Relaxed structures from a DFT study of In on Si's site in SiC (P63mc)

They can include metastable forms and reference structures, such as a clean host or a free molecule. Learned potentials proposed many of the starting structures, and made any amorphous part.

A periodic cell (C92InSi91, charge +1), relaxed in r2SCAN:
184
Lattice="1.5389 7.9964 10.0772 10.7724 7.9964 0 -9.2335 10.6619 0" pbc="T T T"
Si 0 5.326 0.005
Si 6.156 5.337 0.006
Si -4.615 8 0.003
Si -1.539 7.992 0.009
Si 1.539 7.993 0.009
Si 4.616 8.002 0.004
Si 7.695 8.001 0.003
Si -6.155 10.667 0.004
Si -3.078 10.662 0.008
Si -0.001 10.659 0.01
Si 3.073 10.662 0.008
Si -4.608 13.332 0.003
Si -1.537 13.329 0.008
Si 1.543 13.329 0.008
Si 4.621 13.327 0.006
Si -0.001 15.991 -0.001
Si 3.083 15.99 0.001
C 1.741 2.762 1.804
C 9.039 10.758 1.804
C 1.543 18.418 1.794
C 0.001 5.323 1.893
C 3.102 5.352 1.887
C -4.617 7.998 1.891
C -1.539 7.992 1.895
C 1.539 7.993 1.895
C 4.617 8 1.891
C 7.693 7.998 1.89
C -6.15 10.662 1.892
C -3.073 10.656 1.894
C -0.002 10.657 1.896
C 3.063 10.658 1.894
C 6.109 10.663 1.886
C -4.567 13.329 1.89
C -1.524 13.32 1.893
C 1.543 13.32 1.894
C 4.614 13.32 1.891
C 7.674 13.347 1.887
C -3.068 15.997 1.892
C -0.005 15.96 1.887
C 3.092 15.96 1.888
Si -1.565 4.462 2.52
Si 1.565 4.462 2.522
Si -3.081 7.118 2.528
Si 0 7.104 2.526
Si 3.081 7.12 2.528
Si 6.155 7.114 2.527
Si -4.614 9.777 2.527
Si -1.537 9.77 2.528
Si 1.532 9.772 2.529
Si 4.597 9.779 2.527
Si 7.652 9.795 2.517
In 10.773 9.782 2.532
Si -3.058 12.435 2.528
Si 0.006 12.435 2.529
Si 3.077 12.436 2.528
Si 6.149 12.441 2.524
Si -6.112 12.458 2.519
Si -4.605 15.107 2.524
Si -1.544 15.095 2.529
Si 1.543 15.097 2.529
Si 4.629 15.095 2.528
Si -0.013 17.744 2.526
Si 3.094 17.743 2.526
C 1.545 4.436 4.417
C 0 7.102 4.418
C 3.081 7.106 4.418
C -4.619 9.773 4.416
C -1.54 9.77 4.419
C 1.537 9.77 4.42
C 4.614 9.772 4.419
C 7.696 9.776 4.413
C -6.152 12.442 4.415
C -3.073 12.436 4.418
C 0.002 12.438 4.42
C 3.078 12.438 4.419
C 6.155 12.437 4.415
C 9.231 12.433 4.415
C -4.611 15.103 4.415
C -1.537 15.104 4.418
C 1.54 15.104 4.419
C 4.618 15.103 4.417
C 7.694 15.104 4.418
C -3.075 17.77 4.418
C 0.006 17.771 4.419
C 3.076 17.77 4.418
C 1.542 20.436 4.639
Si 0 5.32 5.037
Si -1.537 7.991 5.042
Si 1.54 7.991 5.041
Si 4.62 7.994 5.044
Si -3.079 10.657 5.041
Si 0 10.659 5.043
Si 3.077 10.659 5.043
Si 6.158 10.658 5.04
Si -4.612 13.325 5.044
Si -1.536 13.326 5.043
Si 1.541 13.325 5.045
Si 4.617 13.324 5.041
Si 7.694 13.322 5.042
Si -6.149 15.987 5.04
Si -3.075 15.992 5.044
Si 0.003 15.992 5.047
Si 3.079 15.991 5.047
Si 6.156 15.991 5.044
Si -1.535 18.66 5.042
Si 4.616 18.659 5.042
Si 9.228 10.659 5.087
Si 1.542 18.65 5.092
Si 3.088 21.32 5.09
C 1.54 7.992 6.927
C -3.083 10.659 6.923
C -0.003 10.662 6.929
C 3.079 10.662 6.928
C 6.16 10.66 6.925
C -4.612 13.328 6.931
C -1.538 13.332 6.924
C 1.54 13.326 6.931
C 4.618 13.332 6.924
C 7.694 13.327 6.93
C 10.77 13.32 6.923
C -6.146 15.99 6.925
C -3.074 15.994 6.93
C 0.002 15.991 6.934
C 3.079 15.99 6.934
C 6.154 15.993 6.929
C 9.232 15.989 6.928
C -4.612 18.658 6.93
C -1.534 18.659 6.931
C 4.614 18.658 6.93
C 1.54 18.638 6.969
C -0.015 21.331 6.966
C 3.099 21.332 6.968
Si -1.55 11.553 7.546
Si 4.628 11.552 7.546
Si -7.691 16.866 7.542
Si -0.002 8.881 7.556
Si 3.082 8.881 7.556
Si 1.539 11.548 7.561
Si 7.691 11.553 7.576
Si -3.076 14.215 7.562
Si 0.001 14.213 7.564
Si 3.079 14.213 7.564
Si 6.158 14.216 7.56
Si 9.235 14.211 7.559
Si -4.612 16.88 7.561
Si -1.535 16.88 7.564
Si 1.541 16.869 7.581
Si 4.617 16.88 7.564
Si 7.694 16.879 7.559
Si -3.073 19.545 7.561
Si 0.001 19.544 7.577
Si 3.08 19.544 7.577
Si 6.153 19.545 7.559
Si 1.542 22.208 7.571
Si 4.63 22.213 7.576
C 3.081 8.884 9.449
C -1.564 11.563 9.421
C 4.643 11.565 9.423
C 10.771 16.88 9.449
C 3.08 24.847 9.422
C 1.539 11.547 9.454
C -3.08 14.22 9.454
C 0 14.212 9.457
C 3.078 14.213 9.457
C 6.16 14.222 9.453
C 9.236 14.217 9.454
C -4.615 16.884 9.456
C -1.536 16.881 9.458
C 1.539 16.873 9.47
C 4.615 16.881 9.457
C 7.694 16.884 9.453
C -3.075 19.549 9.456
C -0.001 19.545 9.467
C 3.076 19.545 9.467
C 6.147 19.547 9.452
C -1.535 22.218 9.464
C 1.542 22.209 9.462
C 4.626 22.21 9.464
Si 1.539 7.972 10.043
Si -0.031 10.681 10.053
Si 3.107 10.68 10.053
Si -1.544 13.332 10.076
Si 4.622 13.333 10.075
Si 7.684 18.665 10.075

A periodic cell (C48InSi47, charge +1), relaxed in HSE06:
96
Lattice="0 0 10.0772 9.2335 5.3309 0 0 10.6619 0" pbc="T T T"
C 1.722 2.778 1.805
C 7.468 8.107 1.785
C 9.21 15.755 1.786
C 0.005 5.324 1.883
C 6.156 5.333 1.879
C 3.099 5.367 1.877
C 1.531 7.981 1.876
C 4.575 8.019 1.876
C 3.068 10.676 1.883
C 6.131 10.67 1.874
C 4.648 13.333 1.877
C 7.685 13.284 1.877
In 0.011 1.785 2.534
Si 3.12 1.804 2.52
Si 1.584 4.472 2.518
Si 4.628 4.452 2.523
Si 0.001 7.101 2.524
Si 3.081 7.119 2.528
Si 6.107 7.115 2.522
Si 1.556 9.759 2.53
Si 4.607 9.784 2.524
Si 7.689 9.803 2.529
Si 6.162 12.439 2.528
Si 7.679 15.059 2.521
C 3.075 1.787 4.413
C 1.541 4.442 4.411
C 4.616 4.447 4.408
C 7.694 4.442 4.411
C 0 7.106 4.41
C 3.075 7.113 4.41
C 6.153 7.115 4.411
C 1.534 9.781 4.416
C 4.614 9.78 4.411
C 7.694 9.771 4.414
C 6.155 12.44 4.41
C 0 1.783 4.644
Si 4.614 2.669 5.036
Si 0 5.328 5.038
Si 3.074 5.334 5.036
Si 6.152 5.334 5.033
Si 1.533 7.999 5.036
Si 4.61 8.002 5.035
Si 3.073 10.671 5.037
Si 6.152 10.663 5.037
Si 7.692 13.325 5.036
Si 1.545 2.675 5.091
Si 7.679 7.999 5.089
Si 9.224 15.984 5.086
C 4.624 2.671 6.917
C 0.002 5.331 6.923
C 3.082 5.34 6.917
C 6.157 5.335 6.919
C 1.542 7.994 6.917
C 4.609 8.002 6.916
C 3.075 10.668 6.923
C 6.151 10.671 6.918
C 7.693 13.323 6.916
C 1.559 2.68 6.966
C 7.677 8.008 6.963
C 0.001 10.645 6.96
Si 6.159 3.555 7.548
Si 4.617 6.226 7.547
Si 3.072 8.89 7.549
Si 6.134 8.897 7.547
Si 7.693 11.548 7.548
Si 4.613 11.558 7.549
Si 9.23 14.195 7.548
Si 1.541 0.892 7.567
Si 0.001 3.559 7.567
Si 3.096 3.569 7.554
Si 1.539 6.219 7.55
Si 7.689 6.217 7.562
C 3.114 3.579 9.425
C 1.544 6.218 9.445
C 4.626 6.233 9.441
C 0.001 8.848 9.421
C 3.071 8.894 9.443
C 6.122 8.908 9.421
C 7.695 11.543 9.443
C 4.614 11.561 9.444
C 6.169 14.22 9.442
C 1.542 0.896 9.458
C 0.004 3.558 9.457
C 7.694 6.22 9.452
Si 7.673 8.017 10.031
Si 0.007 10.633 10.033
Si 1.583 2.693 10.051
Si 4.632 2.677 10.068
Si 0.007 5.333 10.074
Si 3.095 5.344 10.069
Si 6.16 5.336 10.071
Si 1.545 7.995 10.066
Si 4.61 8.007 10.068
Si 3.08 10.671 10.074
Si 6.153 10.672 10.065
Si 7.698 13.318 10.069

A periodic cell (C48InSi47, net moment 1 μB), relaxed in HSE06:
96
Lattice="0 0 10.0772 9.2335 5.3309 0 0 10.6619 0" pbc="T T T"
C 1.728 2.775 1.804
C 7.472 8.101 1.787
C 9.213 15.756 1.788
C 0.004 5.315 1.884
C 6.158 5.326 1.879
C 3.102 5.358 1.877
C 1.536 7.967 1.876
C 4.577 8.009 1.877
C 3.067 10.668 1.883
C 6.129 10.667 1.876
C 4.652 13.329 1.878
C 7.685 13.28 1.878
In 0.014 1.776 2.532
Si 4.625 4.444 2.517
Si 1.581 4.463 2.511
Si 3.078 7.108 2.521
Si 6.106 7.107 2.516
Si 1.548 9.742 2.517
Si 4.601 9.775 2.518
Si 7.679 9.796 2.521
Si 6.158 12.431 2.521
Si 9.232 12.421 2.517
Si 3.117 12.458 2.511
Si 7.679 15.052 2.512
C 3.075 1.78 4.41
C 1.541 4.436 4.41
C 4.617 4.44 4.408
C 3.076 7.106 4.409
C 6.154 7.108 4.41
C 1.532 9.771 4.41
C 4.611 9.773 4.41
C 7.692 9.765 4.413
C 6.155 12.434 4.409
C 9.232 12.43 4.408
C 7.697 15.097 4.408
C -0.001 1.776 4.649
Si 0.002 5.322 5.033
Si 3.077 5.327 5.031
Si 6.158 5.327 5.027
Si 1.536 7.992 5.03
Si 4.613 7.995 5.031
Si 3.072 10.664 5.031
Si 6.152 10.658 5.032
Si 4.616 13.325 5.032
Si 7.695 13.319 5.032
Si 1.547 2.668 5.087
Si 7.683 7.995 5.085
Si 9.229 15.98 5.082
C 0.001 5.323 6.922
C 3.083 5.333 6.915
C 6.157 5.328 6.916
C 1.542 7.986 6.915
C 4.608 7.994 6.915
C 3.075 10.661 6.92
C 6.149 10.662 6.916
C 4.625 13.324 6.916
C 7.692 13.315 6.915
C 1.561 2.674 6.965
C 7.675 8.003 6.962
C 0 10.637 6.959
Si 1.542 6.211 7.548
Si 4.62 6.219 7.547
Si 0 8.858 7.547
Si 3.073 8.883 7.547
Si 6.135 8.891 7.549
Si 7.693 11.54 7.547
Si 6.161 14.212 7.547
Si 0.002 3.551 7.565
Si 3.1 3.563 7.554
Si 7.692 6.213 7.559
Si 1.542 11.547 7.565
Si 4.613 11.55 7.55
C 3.113 3.57 9.426
C 1.543 6.208 9.444
C 4.625 6.225 9.442
C 7.694 6.213 9.45
C 0 8.842 9.42
C 3.068 8.884 9.443
C 6.123 8.899 9.424
C 7.694 11.536 9.442
C 4.613 11.553 9.446
C 6.169 14.213 9.443
C 0.004 3.55 9.457
C 1.54 11.549 9.456
Si 7.668 8.007 10.03
Si 0.001 10.622 10.033
Si 1.578 2.683 10.051
Si 0.002 5.323 10.073
Si 3.091 5.335 10.067
Si 6.159 5.328 10.068
Si 1.539 7.982 10.064
Si 4.605 7.999 10.066
Si 3.074 10.661 10.072
Si 6.148 10.663 10.064
Si 4.63 13.331 10.067
Si 7.696 13.309 10.068

A periodic cell (C48InSi47, charge -1), relaxed in HSE06:
96
Lattice="0 0 10.0772 9.2335 5.3309 0 0 10.6619 0" pbc="T T T"
Si 4.627 2.674 0
Si 0 5.323 0.004
Si 3.09 5.335 0
Si 6.162 5.335 0.004
Si 1.536 7.983 0
Si 4.607 8.005 0
Si 3.071 10.665 0.004
Si 6.143 10.666 0
Si 7.698 13.315 0
C 1.73 2.775 1.811
C 7.503 8.105 1.81
C 9.232 15.773 1.81
C 6.163 5.335 1.891
C 3.104 5.357 1.887
C 1.547 7.956 1.887
C 4.579 8.008 1.887
C 3.068 10.666 1.891
C 6.125 10.688 1.887
C 9.232 10.651 1.891
C 4.654 13.336 1.887
C 7.685 13.29 1.887
In 0 1.776 2.523
Si 3.108 1.799 2.506
Si 4.625 4.447 2.513
Si 1.573 4.457 2.506
Si 3.076 7.107 2.514
Si 6.123 7.13 2.505
Si 1.532 9.733 2.505
Si 4.602 9.779 2.514
Si 7.656 9.788 2.505
Si 6.154 12.438 2.514
Si 9.231 12.424 2.514
Si 7.698 15.065 2.506
C 3.077 1.781 4.412
C 1.542 4.439 4.412
C 4.618 4.443 4.411
C -0.001 7.104 4.411
C 3.077 7.108 4.409
C 6.155 7.112 4.412
C 1.533 9.771 4.411
C 4.613 9.775 4.411
C 7.689 9.77 4.411
C 6.155 12.438 4.409
C 7.698 15.101 4.412
C -0.001 1.776 4.651
Si 4.618 2.666 5.032
Si -0.001 5.324 5.029
Si 3.079 5.331 5.032
Si 6.161 5.334 5.029
Si 1.539 7.994 5.032
Si 4.615 7.997 5.032
Si 3.072 10.665 5.029
Si 6.154 10.662 5.032
Si 7.694 13.325 5.032
Si 1.542 2.667 5.081
Si 7.691 7.998 5.081
Si 0 10.657 5.081
C 0 5.326 6.923
C 3.084 5.336 6.919
C 6.159 5.332 6.923
C 1.541 7.988 6.919
C 4.609 7.999 6.919
C 3.074 10.664 6.923
C 6.149 10.667 6.919
C 4.625 13.33 6.919
C 7.694 13.319 6.919
C 1.561 2.678 6.964
C 7.672 8.009 6.964
C 0 10.635 6.964
Si 1.539 0.889 7.57
Si 0.001 3.553 7.57
Si 3.099 3.565 7.56
Si 1.542 6.213 7.554
Si 4.621 6.224 7.554
Si 7.696 6.22 7.57
Si 0.001 8.861 7.56
Si 3.072 8.886 7.554
Si 6.136 8.897 7.56
Si 7.693 11.544 7.554
Si 4.614 11.555 7.554
Si 6.163 14.216 7.554
C 3.111 3.572 9.43
C 1.544 6.21 9.449
C 4.624 6.228 9.449
C 0.002 8.849 9.43
C 3.068 8.886 9.449
C 6.125 8.904 9.43
C 7.691 11.541 9.449
C 4.611 11.559 9.449
C 6.168 14.217 9.449
C 1.539 0.889 9.459
C 0.001 3.553 9.459
C 7.697 6.22 9.459
Si 1.573 2.685 10.063
Si 7.661 8.015 10.062
Si 0 10.623 10.062

A periodic cell (C48InSi47, charge +1, net moment 2 μB), relaxed in HSE06:
96
Lattice="0 0 10.0772 9.2335 5.3309 0 0 10.6619 0" pbc="T T T"
C 1.726 2.775 1.807
C 7.468 8.114 1.808
C 9.221 15.741 1.81
C 0.003 5.321 1.886
C 6.16 5.332 1.885
C 3.103 5.359 1.877
C 1.538 7.967 1.879
C 4.577 8.013 1.882
C 3.07 10.67 1.886
C 6.127 10.676 1.879
C 4.652 13.335 1.877
C 7.688 13.284 1.882
In 0.022 1.789 2.512
Si 4.625 4.447 2.521
Si 1.58 4.475 2.509
Si 3.078 7.109 2.527
Si 6.097 7.108 2.525
Si 1.565 9.736 2.529
Si 4.605 9.778 2.523
Si 7.676 9.815 2.527
Si 6.156 12.438 2.527
Si 9.232 12.426 2.523
Si 3.126 12.458 2.509
Si 7.667 15.052 2.525
C 3.077 1.778 4.408
C 1.54 4.441 4.408
C 4.616 4.442 4.411
C 3.075 7.106 4.413
C 6.146 7.109 4.417
C 1.536 9.768 4.419
C 4.612 9.773 4.414
C 7.688 9.773 4.418
C 6.153 12.438 4.413
C 9.231 12.435 4.414
C 7.691 15.096 4.417
C 9.218 7.098 4.681
Si 4.618 2.667 5.036
Si 0.002 5.329 5.037
Si 3.079 5.33 5.036
Si 6.151 5.327 5.037
Si 1.537 7.988 5.039
Si 4.606 7.999 5.04
Si 3.077 10.664 5.037
Si 6.147 10.665 5.039
Si 7.692 13.317 5.04
Si 1.57 2.683 5.069
Si 7.656 8.011 5.081
Si 9.227 15.952 5.083
C -0.001 5.329 6.924
C 3.081 5.336 6.918
C 6.157 5.331 6.923
C 1.542 7.989 6.923
C 4.61 7.997 6.923
C 3.077 10.661 6.925
C 6.151 10.667 6.923
C 4.623 13.328 6.918
C 7.692 13.32 6.923
C 1.547 2.669 6.957
C 7.681 8.005 6.966
C 0.001 10.644 6.967
Si 3.102 3.567 7.548
Si 0.002 3.562 7.564
Si 1.542 6.214 7.553
Si 4.618 6.221 7.553
Si 7.689 6.215 7.562
Si 0.001 8.859 7.554
Si 3.074 8.884 7.554
Si 6.135 8.898 7.552
Si 1.548 11.547 7.565
Si 7.693 11.547 7.554
Si 4.614 11.555 7.553
Si 6.159 14.215 7.553
C 3.111 3.573 9.424
C 1.543 6.212 9.448
C 4.627 6.228 9.446
C 0.002 8.853 9.438
C 3.073 8.887 9.448
C 6.13 8.901 9.437
C 7.694 11.544 9.448
C 4.613 11.557 9.448
C 6.169 14.22 9.447
C 1.545 0.893 9.459
C 0.007 3.556 9.458
C 7.697 6.22 9.457
Si 1.583 2.69 10.044
Si 7.678 8.011 10.032
Si 0.006 10.639 10.033
Si 0.002 5.333 10.074
Si 3.091 5.341 10.067
Si 6.158 5.332 10.073
Si 1.545 7.986 10.07
Si 4.607 7.999 10.073
Si 3.081 10.661 10.075
Si 6.149 10.672 10.069
Si 4.632 13.334 10.067
Si 7.692 13.317 10.074

A periodic cell (C48InSi47, charge +1), relaxed in DD-RSH-CAM:
96
Lattice="0 0 10.0772 9.2335 5.3309 0 0 10.6619 0" pbc="T T T"
C 1.718 2.776 1.802
C 7.462 8.111 1.779
C 9.209 15.752 1.782
C 0.007 5.326 1.885
C 6.152 5.332 1.882
C 3.093 5.366 1.88
C 1.53 7.983 1.877
C 4.576 8.016 1.878
C 3.072 10.675 1.885
C 6.133 10.668 1.877
C 4.645 13.328 1.88
C 7.685 13.287 1.88
In 0.014 1.786 2.532
Si 3.114 1.803 2.519
Si 4.623 4.449 2.522
Si 1.581 4.466 2.518
Si 0 7.104 2.524
Si 3.081 7.118 2.527
Si 6.11 7.114 2.523
Si 1.559 9.762 2.53
Si 4.61 9.78 2.524
Si 7.694 9.804 2.532
Si 6.163 12.44 2.527
Si 7.677 15.063 2.52
C 3.076 1.786 4.412
C 1.543 4.443 4.412
C 4.617 4.446 4.408
C 7.697 4.444 4.409
C 0 7.109 4.41
C 3.077 7.113 4.408
C 6.154 7.115 4.411
C 1.533 9.779 4.415
C 4.612 9.78 4.411
C 7.693 9.774 4.417
C 6.156 12.442 4.408
C 0 1.783 4.638
Si 4.614 2.668 5.037
Si 0.003 5.33 5.037
Si 3.076 5.335 5.037
Si 6.154 5.333 5.034
Si 1.536 7.998 5.037
Si 4.611 8.002 5.037
Si 3.073 10.671 5.039
Si 6.15 10.666 5.037
Si 7.692 13.326 5.036
Si 1.544 2.674 5.086
Si 9.226 5.326 5.085
Si 7.683 8 5.086
C 4.624 2.67 6.918
C 0.001 5.332 6.922
C 3.084 5.34 6.917
C 6.156 5.335 6.919
C 1.542 7.993 6.918
C 4.609 8.002 6.917
C 3.076 10.668 6.924
C 6.151 10.671 6.919
C 7.693 13.322 6.917
C 1.562 2.682 6.962
C 7.673 8.013 6.96
C 0 10.642 6.959
Si 6.159 3.556 7.55
Si 4.617 6.227 7.55
Si 1.54 0.893 7.562
Si 0.002 3.559 7.562
Si 3.098 3.569 7.556
Si 1.541 6.218 7.551
Si 7.689 6.22 7.556
Si 3.072 8.89 7.551
Si 6.133 8.899 7.551
Si 7.693 11.548 7.551
Si 4.613 11.558 7.552
Si 9.23 14.194 7.55
C 3.112 3.577 9.427
C 1.544 6.217 9.447
C 4.625 6.232 9.445
C 7.692 6.22 9.447
C 0.001 8.849 9.423
C 3.071 8.893 9.446
C 6.123 8.908 9.425
C 7.696 11.545 9.445
C 4.614 11.56 9.448
C 6.167 14.22 9.445
C 1.542 0.893 9.453
C 0.005 3.559 9.453
Si 1.58 2.69 10.05
Si 7.675 8.016 10.025
Si 0.005 10.636 10.029
Si 4.63 2.677 10.07
Si 0.006 5.332 10.075
Si 3.093 5.341 10.071
Si 6.16 5.336 10.071
Si 1.543 7.995 10.066
Si 4.61 8.007 10.07
Si 3.079 10.67 10.075
Si 6.154 10.672 10.066
Si 7.698 13.32 10.071

A periodic cell (C48InSi47, net moment 1 μB), relaxed in DD-RSH-CAM:
96
Lattice="0 0 10.0772 9.2335 5.3309 0 0 10.6619 0" pbc="T T T"
C 1.724 2.774 1.802
C 7.467 8.105 1.783
C 9.211 15.759 1.787
C 0.005 5.319 1.885
C 6.155 5.324 1.884
C 3.099 5.358 1.881
C 1.538 7.97 1.879
C 4.58 8.006 1.879
C 3.069 10.665 1.886
C 6.131 10.666 1.879
C 4.649 13.323 1.88
C 7.684 13.283 1.88
In 0.018 1.775 2.531
Si 3.111 1.795 2.508
Si 4.62 4.439 2.514
Si 1.579 4.459 2.508
Si 3.077 7.107 2.518
Si 6.107 7.104 2.517
Si 1.546 9.744 2.516
Si 4.604 9.773 2.517
Si 7.683 9.799 2.523
Si 6.159 12.431 2.518
Si 9.231 12.426 2.515
Si 7.68 15.054 2.51
C 3.075 1.778 4.409
C 1.543 4.437 4.409
C 4.617 4.439 4.406
C 0 7.101 4.408
C 3.077 7.106 4.405
C 6.154 7.107 4.411
C 1.532 9.772 4.41
C 4.612 9.771 4.409
C 7.693 9.766 4.414
C 6.155 12.433 4.405
C 7.696 15.098 4.407
C 9.231 7.108 4.645
Si 0.005 5.323 5.031
Si 3.079 5.329 5.032
Si 6.157 5.327 5.03
Si 1.539 7.992 5.03
Si 4.612 7.994 5.032
Si 3.073 10.664 5.031
Si 6.152 10.659 5.032
Si 4.617 13.323 5.031
Si 7.694 13.32 5.03
Si 1.546 2.668 5.082
Si 7.686 7.995 5.084
Si 9.229 15.983 5.08
C 0.001 5.324 6.92
C 3.084 5.332 6.916
C 6.157 5.327 6.918
C 1.541 7.985 6.914
C 4.609 7.995 6.917
C 3.075 10.66 6.92
C 6.151 10.663 6.917
C 4.624 13.325 6.915
C 7.693 13.315 6.914
C 1.562 2.675 6.96
C 7.672 8.005 6.961
C 0 10.633 6.958
Si 1.543 6.211 7.55
Si 4.62 6.22 7.549
Si 3.072 8.882 7.549
Si 7.694 11.541 7.549
Si 4.614 11.551 7.549
Si 6.162 14.211 7.549
Si 0.003 3.551 7.561
Si 3.1 3.562 7.555
Si 7.693 6.213 7.557
Si 0 8.856 7.551
Si 6.136 8.893 7.552
Si 1.54 11.548 7.562
C 3.111 3.569 9.425
C 1.545 6.208 9.446
C 4.624 6.224 9.444
C 7.693 6.212 9.448
C 0.001 8.844 9.423
C 3.07 8.884 9.445
C 6.125 8.899 9.427
C 7.693 11.538 9.445
C 4.613 11.553 9.446
C 6.167 14.212 9.445
C 0.004 3.551 9.453
C 1.54 11.548 9.454
Si 1.577 2.682 10.05
Si 7.67 8.005 10.025
Si 0 10.623 10.033
Si 0.002 5.323 10.073
Si 3.09 5.332 10.07
Si 6.158 5.327 10.072
Si 1.538 7.984 10.066
Si 4.606 7.998 10.068
Si 3.073 10.661 10.074
Si 6.148 10.663 10.066
Si 4.627 13.33 10.069
Si 7.696 13.312 10.069

A periodic cell (C48InSi47, charge -1), relaxed in DD-RSH-CAM:
96
Lattice="0 0 10.0772 9.2335 5.3309 0 0 10.6619 0" pbc="T T T"
Si 4.627 2.674 0
Si 0 5.323 0.004
Si 3.09 5.335 0
Si 6.162 5.335 0.004
Si 1.536 7.983 0
Si 4.607 8.005 0
Si 3.071 10.665 0.004
Si 6.143 10.666 0
Si 7.698 13.315 0
C 1.734 2.778 1.809
C 7.5 8.107 1.808
C 9.232 15.768 1.808
C 6.163 5.335 1.891
C 3.104 5.358 1.887
C 1.548 7.956 1.888
C 4.579 8.007 1.888
C 3.067 10.666 1.891
C 6.125 10.689 1.888
C 9.231 10.651 1.891
C 4.654 13.336 1.887
C 7.685 13.29 1.888
In 0 1.776 2.523
Si 3.108 1.8 2.505
Si 4.625 4.447 2.513
Si 1.574 4.457 2.505
Si 3.076 7.107 2.514
Si 6.122 7.131 2.505
Si 1.532 9.732 2.505
Si 4.602 9.779 2.514
Si 7.655 9.788 2.505
Si 6.154 12.438 2.514
Si 9.231 12.424 2.514
Si 7.698 15.064 2.505
C 3.076 1.781 4.412
C 1.542 4.439 4.412
C 4.618 4.443 4.411
C -0.001 7.104 4.411
C 3.077 7.108 4.409
C 6.155 7.112 4.411
C 1.533 9.771 4.411
C 4.613 9.774 4.411
C 7.689 9.769 4.411
C 6.155 12.438 4.409
C 7.698 15.102 4.412
C -0.001 1.776 4.656
Si 4.618 2.665 5.032
Si -0.001 5.324 5.029
Si 3.079 5.332 5.032
Si 6.161 5.334 5.029
Si 1.539 7.994 5.032
Si 4.615 7.997 5.032
Si 3.072 10.665 5.029
Si 6.154 10.663 5.032
Si 7.694 13.325 5.032
Si 1.542 2.667 5.082
Si 7.691 7.998 5.081
Si 0 10.657 5.081
C 0 5.326 6.923
C 3.084 5.336 6.919
C 6.159 5.332 6.922
C 1.541 7.988 6.918
C 4.609 7.999 6.919
C 3.074 10.664 6.923
C 6.149 10.667 6.918
C 4.625 13.33 6.919
C 7.694 13.319 6.919
C 1.562 2.678 6.965
C 7.671 8.009 6.964
C 0 10.635 6.964
Si 1.539 0.889 7.57
Si 0.001 3.553 7.57
Si 3.099 3.566 7.561
Si 1.542 6.213 7.554
Si 4.621 6.224 7.554
Si 7.696 6.22 7.57
Si 0.001 8.861 7.56
Si 3.072 8.885 7.554
Si 6.136 8.897 7.56
Si 7.693 11.544 7.554
Si 4.614 11.555 7.554
Si 6.163 14.216 7.554
C 3.111 3.573 9.43
C 1.544 6.21 9.449
C 4.624 6.228 9.45
C 0.002 8.848 9.43
C 3.069 8.886 9.45
C 6.125 8.904 9.43
C 7.691 11.541 9.45
C 4.612 11.559 9.449
C 6.168 14.217 9.45
C 1.539 0.889 9.46
C 0.001 3.553 9.46
C 7.697 6.22 9.46
Si 1.573 2.685 10.062
Si 7.661 8.016 10.062
Si 0 10.622 10.062

A periodic cell (C48InSi47, charge +1, net moment 2 μB), relaxed in DD-RSH-CAM:
96
Lattice="0 0 10.0772 9.2335 5.3309 0 0 10.6619 0" pbc="T T T"
Si 0.003 5.331 -0.001
Si 6.154 5.329 -0.001
Si 3.08 10.664 -0.001
C 1.723 2.773 1.807
C 7.465 8.114 1.804
C 9.219 15.738 1.806
C 0.004 5.324 1.89
C 6.156 5.331 1.89
C 3.098 5.36 1.882
C 1.539 7.971 1.882
C 4.58 8.011 1.884
C 3.073 10.668 1.889
C 6.131 10.675 1.881
C 4.65 13.33 1.882
C 7.687 13.288 1.885
In 0.024 1.79 2.508
Si 4.618 4.444 2.518
Si 1.578 4.471 2.507
Si 3.079 7.11 2.523
Si 6.099 7.106 2.525
Si 1.566 9.74 2.529
Si 4.609 9.776 2.521
Si 7.679 9.815 2.528
Si 6.157 12.438 2.523
Si 9.232 12.431 2.521
Si 3.121 12.458 2.507
Si 7.666 15.053 2.525
C 3.081 1.78 4.407
C 1.543 4.443 4.407
C 4.616 4.442 4.41
C -0.001 7.104 4.413
C 3.075 7.109 4.409
C 6.144 7.108 4.417
C 1.536 9.77 4.418
C 4.613 9.775 4.413
C 7.691 9.773 4.418
C 6.155 12.435 4.409
C 7.689 15.094 4.417
C 9.218 7.098 4.684
Si 0.004 5.329 5.038
Si 3.082 5.335 5.036
Si 6.151 5.327 5.04
Si 1.538 7.989 5.04
Si 4.605 8 5.04
Si 3.078 10.665 5.038
Si 6.149 10.665 5.039
Si 4.622 13.328 5.036
Si 7.693 13.315 5.04
Si 1.573 2.685 5.064
Si 7.654 8.011 5.078
Si 9.226 15.95 5.08
C 0.003 5.327 6.925
C 3.083 5.337 6.918
C 6.156 5.33 6.926
C 1.54 7.99 6.923
C 4.608 7.999 6.923
C 3.076 10.665 6.925
C 6.151 10.666 6.923
C 4.625 13.328 6.918
C 7.693 13.317 6.923
C 1.55 2.671 6.953
C 7.678 8.005 6.963
C -0.001 10.642 6.964
Si 3.105 3.568 7.55
Si 0.002 3.559 7.561
Si 1.544 6.215 7.555
Si 4.619 6.224 7.555
Si 7.689 6.215 7.561
Si 0 8.858 7.556
Si 3.073 8.887 7.555
Si 6.134 8.897 7.554
Si 1.544 11.548 7.562
Si 7.695 11.544 7.555
Si 4.616 11.555 7.555
Si 6.162 14.214 7.556
C 3.109 3.572 9.423
C 1.544 6.214 9.45
C 4.624 6.228 9.45
C 0.002 8.853 9.44
C 3.073 8.889 9.45
C 6.13 8.901 9.439
C 7.696 11.543 9.45
C 4.615 11.557 9.45
C 6.167 14.217 9.45
C 1.544 0.893 9.457
C 0.008 3.555 9.456
C 7.693 6.218 9.456
Si 1.582 2.69 10.044
Si 7.678 8.01 10.026
Si 0.003 10.64 10.027
Si 4.628 2.672 10.071
Si 3.089 5.338 10.071
Si 1.544 7.988 10.071
Si 4.607 8 10.074
Si 6.151 10.671 10.071
Si 7.692 13.316 10.075
